Relaxed crystal structures

TiRu3B (Pm-3m), relaxed in r2SCAN:
{"group": "Pm-3m", "cell": {"a": 4.03}, "sites": [["Ti", "1a", 0, 0, 0], ["Ru", "3c", 0, 0.5, 0.5], ["B", "1b", 0.5, 0.5, 0.5]]}

HfOs3B (Pm-3m), relaxed in r2SCAN:
{"group": "Pm-3m", "cell": {"a": 4.117}, "sites": [["Hf", "1a", 0, 0, 0], ["Os", "3c", 0, 0.5, 0.5], ["B", "1b", 0.5, 0.5, 0.5]]}

Ru3SnB (Pm-3m), relaxed in r2SCAN:
{"group": "Pm-3m", "cell": {"a": 4.101}, "sites": [["Sn", "1a", 0, 0, 0], ["Ru", "3c", 0, 0.5, 0.5], ["B", "1b", 0.5, 0.5, 0.5]]}

URu3B (Pm-3m), relaxed in r2SCAN:
{"group": "Pm-3m", "cell": {"a": 4.163}, "sites": [["U", "1a", 0, 0, 0], ["Ru", "3c", 0, 0.5, 0.5], ["B", "1b", 0.5, 0.5, 0.5]]}

HfTc3B (Pm-3m), relaxed in r2SCAN:
{"group": "Pm-3m", "cell": {"a": 4.166}, "sites": [["Hf", "1a", 0, 0, 0], ["Tc", "3c", 0, 0.5, 0.5], ["B", "1b", 0.5, 0.5, 0.5]]}

MgIr3B (Pm-3m), relaxed in r2SCAN:
{"group": "Pm-3m", "cell": {"a": 4.088}, "sites": [["Mg", "1a", 0, 0, 0], ["Ir", "3c", 0, 0.5, 0.5], ["B", "1b", 0.5, 0.5, 0.5]]}

LuOs3B (Pm-3m), relaxed in r2SCAN:
{"group": "Pm-3m", "cell": {"a": 4.165}, "sites": [["Lu", "1a", 0, 0, 0], ["Os", "3c", 0, 0.5, 0.5], ["B", "1b", 0.5, 0.5, 0.5]]}
